Relaxed surfaces of BaCaFeN2 (C2/m)

Miller indices refer to the conventional cell with roughly a = 12.3 Å, b = 5.0 Å, c = 8.4 Å, beta = 129.7°. A slab's termination, or an adsorbate's site, needn't be the most stable one. Unless it was free, the lattice is the bulk crystal's, which may come from another functional.

A (001) slab (8 Ba, 8 Ca, 8 Fe and 16 N atoms), relaxed in r2SCAN:
40
Lattice="4.9839 0 0 0 12.514 0 0 0 26.5999" pbc="T T F"
Ba 0 4.277 7.953
Ba 2.492 10.534 7.953
N 0 1.873 8.894
N 2.492 8.13 8.894
N 2.492 4.475 8.973
N 0 10.732 8.973
Ca 2.492 2.054 9.135
Ca 0 8.311 9.135
Fe 0 0.071 9.376
Fe 2.492 6.328 9.376
Fe 2.492 4.407 10.855
Fe 0 10.664 10.855
Ca 0 2.349 11.225
Ca 2.492 8.606 11.225
N 2.492 6.223 11.276
N 0 12.48 11.276
N 2.492 2.671 11.521
N 0 8.928 11.521
Ba 2.492 0.044 12.395
Ba 0 6.301 12.395
Ba 2.492 3.521 14.205
Ba 0 9.778 14.205
N 2.492 0.894 15.079
N 0 7.151 15.079
N 0 3.599 15.324
N 2.492 9.856 15.324
Ca 0 1.217 15.375
Ca 2.492 7.473 15.375
Fe 0 5.416 15.745
Fe 2.492 11.673 15.745
Fe 0 3.494 17.224
Fe 2.492 9.751 17.224
Ca 2.492 1.512 17.465
Ca 0 7.769 17.465
N 0 5.347 17.627
N 2.492 11.604 17.627
N 0 1.692 17.706
N 2.492 7.949 17.706
Ba 2.492 5.545 18.647
Ba 0 11.802 18.647

A (11-2) slab (16 Ba, 16 Ca, 16 Fe and 32 N atoms), relaxed in r2SCAN:
80
Lattice="10.7608 0 0 -4.7493 12.0541 0 0 0 28.034" pbc="T T F"
Ca 8.949 1.705 8.162
Ca 1.194 7.732 8.162
N 7.319 0.173 8.683
N -0.437 6.2 8.684
Ba 5.718 2.187 9.02
Ba -2.038 8.214 9.021
N 7.93 3.547 9.276
Fe -1.324 4.66 9.251
N 0.175 9.575 9.277
Fe 1.681 10.687 9.251
Ba 1.454 2.134 9.889
Fe 0.805 5.593 9.946
Ba 4.46 8.16 9.889
Fe 3.811 11.62 9.946
N 9.995 0.747 10.047
N 2.24 6.774 10.047
N -0.095 4.086 10.626
N 2.911 10.113 10.626
Ca 6.762 4.955 10.95
Ca -0.993 10.982 10.95
Ca 8.917 2.547 11.224
Ca 1.162 8.574 11.225
N 5.119 3.256 11.365
N -2.636 9.284 11.366
N 2.536 0.879 12.08
Fe 4.104 1.882 12.123
Ba 3.331 5.244 12.076
N 5.542 6.905 12.08
Fe 7.11 7.909 12.123
Ba -4.424 11.272 12.075
Fe 6.176 2.847 12.859
Ba -0.793 5.496 12.895
Fe -1.579 8.874 12.859
Ba 2.213 11.523 12.895
N 7.691 3.918 12.957
N -0.064 9.945 12.958
N 5.184 1.457 13.609
N -2.571 7.484 13.609
Ca 1.374 2.178 13.927
Ca 4.38 8.206 13.927
Ca 6.563 5.832 14.107
Ca -1.192 11.859 14.107
N 10.508 0.526 14.425
N 2.753 6.553 14.425
Ba 8.73 2.514 15.139
N 0.246 4.092 15.076
Ba 0.975 8.541 15.139
N 3.252 10.119 15.077
Fe 1.761 5.163 15.175
Fe 4.767 11.19 15.175
Fe 0.827 0.102 15.911
Fe 3.833 6.128 15.911
N 2.395 1.105 15.954
Ba 4.606 2.765 15.959
N 5.401 7.132 15.954
Ba -3.149 8.793 15.958
N 2.818 4.754 16.668
N 5.824 10.781 16.669
Ca -0.98 5.463 16.809
Ca 2.026 11.49 16.81
Ca 1.175 3.055 17.084
Ca 4.181 9.082 17.084
N 8.032 3.924 17.408
N 0.277 9.951 17.408
N 5.697 1.236 17.987
N -2.058 7.263 17.987
Fe 7.132 2.417 18.088
Ba 6.483 5.877 18.145
Fe -0.623 8.444 18.088
Ba -1.272 11.904 18.145
Fe 9.262 3.35 18.783
N 0.007 4.463 18.757
Fe 1.507 9.377 18.783
N 3.013 10.49 18.758
Ba 2.22 5.823 19.013
Ba 5.225 11.851 19.014
N 8.374 1.81 19.351
N 0.619 7.837 19.35
Ca 6.743 0.278 19.872
Ca -1.012 6.305 19.872
